Relaxed point defects in YAl2N3 (Cmc21)

Each is one defect in a periodic cell, named by the atoms that it adds and removes. Nearby atoms may have rearranged, and its site needn't be the most stable one. Unless it was free, the lattice is the bulk crystal's, which may come from another functional.

One interstitial P atom (Al24N36PY12, charge +3), loosely relaxed in r2SCAN:
73
Lattice="10.1261 0 0 0 0 10.2523 5.0631 -8.6059 5.1262" pbc="T T T"
N 3.083 -0.789 0.594
N 7.095 -0.639 0.559
Al 11.856 -3.785 2.286
Al 3.294 -0.904 2.436
Al 6.862 -0.849 2.417
Al 8.381 -3.803 2.485
Y 5.479 -3.722 2.475
Y 10.095 -1.14 2.609
N 5.092 -1.51 2.683
N 1.987 -2.122 3.06
N 7.181 -5.013 3.203
N 8.09 -2.087 3.155
Al 3.531 -4.655 4.447
Al 11.877 -7.597 4.887
Al 8.256 -7.673 4.995
Al 6.848 -4.821 5.021
Al 1.8 -2.033 4.951
Al 8.334 -1.992 5.028
N 10.057 -7.002 5.141
Y 10.041 -4.628 5.088
N 5.134 -3.956 5.053
Y 5.07 -1.627 5.088
Y 4.981 -7.546 5.17
N 10.156 -1.452 5.283
N 13.204 -6.272 5.372
N 12.262 -3.858 5.41
N 6.908 -6.572 5.719
N 2.989 -0.804 5.667
N 7.091 -0.809 5.703
N 8.144 -3.709 5.779
P 12.325 -5.262 6.378
Al 3.239 -0.961 7.535
Al 6.858 -0.923 7.542
Y 10.152 -6.79 7.65
Al 6.796 -6.684 7.604
Y 5.034 -3.869 7.628
Al 8.297 -3.805 7.651
Y 10.127 -1.265 7.722
N 2.996 -4.983 7.839
N 5.055 -1.573 7.776
N 5.059 -7.435 8.009
N 6.925 -4.919 8.244
N 10.049 -4.437 8.16
N 8.151 -7.778 8.265
N 12.056 -7.773 8.3
N 2.002 -2.087 8.324
N 8.104 -2.062 8.309
Al 13.533 -6.732 8.433
Al 11.791 -3.845 8.552
Al 8.368 -7.67 10.119
Al 6.743 -4.754 10.091
Al 11.872 -7.716 10.173
Al 8.318 -1.893 10.162
Al 1.75 -1.84 10.181
Y 5.069 -1.602 10.198
Y 5.349 -7.745 10.385
Y 9.814 -4.805 10.425
N 5.023 -3.951 10.351
N 10.136 -7.08 10.49
N 13.411 -6.602 10.508
N 11.964 -3.774 10.549
N 10.11 -1.23 10.467
N 7.123 -6.452 10.84
Al 3.425 -4.752 10.77
N 7.969 -3.592 10.915
Al 13.514 -6.78 12.526
Al 6.862 -6.691 12.717
N 3.319 -4.858 12.815
N 5.09 -7.486 12.9
Y 10.038 -6.931 12.883
N 10.157 -4.512 12.909
N 12.127 -7.743 13.277
N 8.081 -7.885 13.397

One interstitial P atom (Al24N36PY12, charge +5), loosely relaxed in r2SCAN:
73
Lattice="10.1261 0 0 0 0 10.2523 5.0631 -8.6059 5.1262" pbc="T T T"
N 3.111 -0.799 0.623
N 7.076 -0.711 0.574
Al 11.786 -3.819 2.3
Al 8.382 -3.788 2.408
Al 6.894 -0.938 2.431
Al 3.24 -1.006 2.467
Y 5.352 -3.822 2.566
Y 10.108 -1.02 2.604
N 5.084 -1.534 2.722
N 1.895 -2.163 3.07
N 8.178 -2.095 3.144
N 7.187 -4.961 3.192
Al 3.374 -4.653 4.576
Y 9.865 -4.748 4.91
Al 8.272 -7.704 4.971
Al 11.813 -7.642 4.988
Al 6.813 -4.813 4.997
Al 1.721 -1.956 4.954
Al 8.371 -1.902 5.012
N 5.044 -4.081 5.137
Y 4.964 -7.395 5.155
N 10.047 -7.017 5.204
Y 5.103 -1.669 5.155
N 10.14 -1.209 5.259
N 12.054 -3.828 5.431
N 6.974 -6.552 5.683
N 8.107 -3.653 5.709
N 3.04 -0.901 5.705
N 7.093 -0.788 5.74
N 12.863 -6.225 5.814
P 12.132 -4.908 6.635
N 10.691 -4.81 7.53
Al 8.243 -3.723 7.508
Y 10.064 -7.135 7.649
Al 6.848 -6.685 7.554
Al 3.272 -0.999 7.563
Al 6.935 -0.947 7.586
Al 13.452 -6.734 7.738
Y 5.146 -3.94 7.684
Y 10.194 -1.023 7.659
N 5.051 -7.267 7.836
N 5.113 -1.629 7.832
N 3.084 -4.832 7.887
N 8.029 -7.896 8.306
N 12.122 -7.828 8.271
N 7.14 -4.95 8.278
N 8.286 -2.076 8.281
N 1.945 -2.01 8.368
Al 11.957 -3.75 8.687
Al 8.306 -7.757 10.148
Al 11.938 -7.709 10.122
Al 6.835 -4.763 10.132
Al 8.396 -1.863 10.156
Al 1.702 -1.739 10.217
Y 5.181 -7.48 10.261
Y 5.075 -1.681 10.255
N 10.116 -7.164 10.383
Y 9.859 -4.911 10.414
N 5.054 -4.056 10.391
N 10.113 -1.058 10.49
N 11.94 -3.74 10.56
N 13.283 -6.584 10.729
N 7.139 -6.47 10.85
Al 3.394 -4.788 10.76
N 8.098 -3.594 10.835
Al 13.483 -6.742 12.608
Al 6.895 -6.668 12.717
Y 10.13 -7.081 12.806
N 10.119 -4.668 12.789
N 5.106 -7.322 12.987
N 3.214 -4.848 12.961
N 8.128 -7.887 13.374
N 12.205 -7.796 13.431

One interstitial P atom (Al24N36PY12, atomic moments summing to 0.6 μB), loosely relaxed in r2SCAN:
73
Lattice="10.1261 0 0 0 0 10.2523 5.0631 -8.6059 5.1262" pbc="T T T"
N 3.096 -0.799 0.599
N 7.06 -0.801 0.597
Al 8.396 -3.884 2.411
Al 11.889 -3.883 2.409
Al 3.167 -1.053 2.448
Al 6.992 -1.056 2.447
Y 10.142 -1.026 2.54
Y 5.078 -3.911 2.562
N 5.079 -1.55 2.717
N 3.145 -4.925 3.113
N 7.011 -4.924 3.113
N 1.887 -2.163 3.117
N 8.271 -2.164 3.117
Al 8.3 -7.697 4.924
Al 11.983 -7.698 4.925
Al 3.302 -4.766 4.985
Al 6.856 -4.766 4.986
Al 1.727 -1.951 4.981
Al 8.431 -1.95 4.98
Y 5.078 -7.455 5.079
N 10.142 -7.194 5.096
Y 10.141 -4.798 5.057
Y 5.078 -1.639 5.171
N 5.079 -4.023 5.282
N 10.142 -1.189 5.276
N 7.064 -6.512 5.66
N 13.219 -6.511 5.661
N 8.232 -3.682 5.678
N 12.05 -3.683 5.677
N 3.031 -0.828 5.656
N 7.125 -0.83 5.654
Y 10.143 -7.693 7.414
Al 6.875 -6.657 7.537
Al 13.409 -6.658 7.538
Al 8.236 -3.659 7.541
Al 12.048 -3.659 7.541
Al 3.286 -0.886 7.499
Al 6.872 -0.886 7.496
P 10.142 -5.272 7.74
Y 5.079 -3.935 7.678
Y 10.142 -1.166 7.718
N 5.079 -7.313 7.802
N 5.08 -1.547 7.756
N 3.121 -4.899 8.225
N 7.036 -4.899 8.227
N 10.14 -3.669 8.178
N 8.051 -7.915 8.261
N 12.234 -7.917 8.261
N 2.097 -2.001 8.292
N 8.061 -2.001 8.289
Al 8.34 -7.698 10.102
Al 11.945 -7.699 10.102
Al 3.301 -4.759 10.102
Al 6.857 -4.758 10.104
Al 1.771 -1.941 10.13
Al 8.386 -1.941 10.127
Y 5.079 -7.499 10.247
Y 5.078 -1.683 10.153
Y 10.142 -4.806 10.347
N 5.079 -4.008 10.383
N 10.142 -1.163 10.387
N 10.143 -7.271 10.52
N 7.057 -6.496 10.776
N 13.227 -6.496 10.777
N 8.209 -3.679 10.808
N 12.075 -3.68 10.806
Al 6.829 -6.657 12.641
Al 13.456 -6.658 12.642
Y 10.142 -7 12.822
N 5.08 -7.38 12.91
N 10.142 -4.684 12.898
N 8.098 -7.801 13.341
N 12.187 -7.803 13.343

One interstitial P atom (Al24N36PY12, charge +2, atomic moments summing to 0.6 μB), loosely relaxed in r2SCAN:
73
Lattice="10.1261 0 0 0 0 10.2523 5.0631 -8.6059 5.1262" pbc="T T T"
N 7.03 -0.832 0.548
N 2.998 -0.744 0.566
Al 11.898 -3.845 2.425
Al 3.225 -0.918 2.391
Al 6.852 -0.941 2.38
Al 8.282 -3.838 2.469
Y 10.079 -1.269 2.548
Y 5.006 -3.865 2.596
N 5.037 -1.56 2.596
N 10.101 -4.457 2.764
N 3.068 -5.022 3.09
N 1.992 -2.108 3.125
N 6.918 -4.933 3.155
N 8.07 -2.102 3.155
Y 5.064 -0.898 4.808
Al 3.205 -5.213 4.882
Al 11.871 -7.737 4.98
Al 8.323 -7.629 5
Al 6.828 -4.892 5.017
Al 8.267 -1.962 5.013
Al 1.796 -1.83 4.952
Y 5.094 -7.647 5.178
Y 10.129 -4.466 5.164
N 10.121 -6.891 5.263
N 4.933 -4.5 5.348
N 10.12 -1.476 5.296
P 4.033 -3.132 5.574
N 7.005 -6.571 5.748
N 8.084 -3.716 5.694
N 2.375 -3.63 5.681
N 7.1 -0.711 5.73
N 2.955 -0.637 5.749
N 13.186 -6.732 5.767
Y 10.134 -6.797 7.629
Al 13.453 -6.753 7.626
Al 6.827 -6.738 7.61
Al 8.336 -3.853 7.557
Al 12.028 -3.833 7.641
Al 3.29 -0.881 7.599
Al 6.821 -0.93 7.578
N 10.208 -4.445 7.723
Y 10.118 -1.243 7.732
N 5.076 -7.547 7.885
Y 5.173 -3.863 7.913
N 5.058 -1.495 7.977
N 8.215 -7.826 8.325
N 12.037 -7.832 8.312
N 3.196 -4.986 8.269
N 7.083 -5.008 8.316
N 2.029 -2.101 8.265
N 8.093 -2.143 8.252
Al 3.349 -4.79 10.143
Al 1.781 -1.961 10.122
Al 8.304 -1.985 10.111
Al 8.245 -7.499 10.183
Al 12.017 -7.546 10.172
Al 6.815 -4.777 10.185
Y 5.093 -7.669 10.287
Y 10.113 -4.615 10.273
Y 5.005 -1.673 10.31
N 5.075 -3.985 10.406
N 10.105 -1.355 10.379
N 10.13 -6.979 10.456
N 13.364 -6.519 10.818
N 12.109 -3.702 10.819
N 6.909 -6.484 10.87
N 8.16 -3.695 10.858
Al 13.46 -6.765 12.673
Al 6.766 -6.692 12.731
Y 10.128 -6.818 12.914
N 5.055 -7.521 13.012
N 8.137 -7.751 13.403
N 12.102 -7.806 13.383

One interstitial P atom (Al24N36PY12, charge +4, atomic moments summing to 0.7 μB), loosely relaxed in r2SCAN:
73
Lattice="10.1261 0 0 0 0 10.2523 5.0631 -8.6059 5.1262" pbc="T T T"
N 3.098 -0.78 0.601
N 7.088 -0.631 0.556
Al 11.843 -3.784 2.258
Al 3.299 -0.926 2.445
Al 6.86 -0.846 2.417
Al 8.373 -3.789 2.467
Y 5.476 -3.744 2.469
Y 10.098 -1.156 2.608
N 5.097 -1.525 2.682
N 2.001 -2.146 3.076
N 7.2 -5.009 3.21
N 8.089 -2.08 3.157
Al 3.512 -4.66 4.388
Al 11.863 -7.595 4.891
Al 8.271 -7.657 5.011
Al 6.824 -4.827 5.019
Y 9.99 -4.575 5.045
N 5.1 -3.982 5.033
Al 1.8 -2.017 4.958
Al 8.314 -1.972 5.031
Y 5.07 -1.656 5.099
Y 4.977 -7.541 5.176
N 10.082 -6.914 5.201
N 10.153 -1.474 5.281
N 13.177 -6.261 5.388
N 12.244 -3.875 5.427
N 6.907 -6.573 5.726
N 2.995 -0.814 5.687
N 7.072 -0.799 5.71
N 8.104 -3.695 5.776
P 12.424 -5.203 6.375
Al 6.796 -6.692 7.61
Al 8.307 -3.803 7.636
Al 3.259 -0.961 7.553
Al 6.856 -0.929 7.551
Y 10.103 -6.824 7.663
Y 5.072 -3.884 7.656
Y 10.129 -1.254 7.719
N 2.988 -4.993 7.84
N 5.064 -1.604 7.79
N 5.056 -7.438 8.003
N 10.088 -4.466 8.084
N 8.137 -7.803 8.285
N 12.036 -7.766 8.296
N 6.961 -4.933 8.257
N 2.007 -2.079 8.325
N 8.117 -2.066 8.309
Al 13.531 -6.758 8.447
Al 11.794 -3.831 8.557
Al 8.367 -7.679 10.139
Al 6.75 -4.769 10.099
Al 11.853 -7.715 10.169
Al 8.315 -1.882 10.162
Al 1.758 -1.824 10.178
Y 5.075 -1.627 10.208
N 5.022 -3.973 10.331
Y 5.357 -7.745 10.39
Y 9.806 -4.781 10.404
N 10.126 -7.053 10.485
N 13.407 -6.614 10.493
N 11.968 -3.772 10.531
N 10.114 -1.222 10.468
Al 3.426 -4.765 10.762
N 7.128 -6.458 10.857
N 7.955 -3.581 10.907
Al 13.513 -6.798 12.511
Al 6.876 -6.695 12.734
N 3.296 -4.872 12.786
N 5.095 -7.484 12.907
Y 10.058 -6.898 12.867
N 10.146 -4.494 12.887
N 12.121 -7.743 13.289
N 8.125 -7.873 13.413
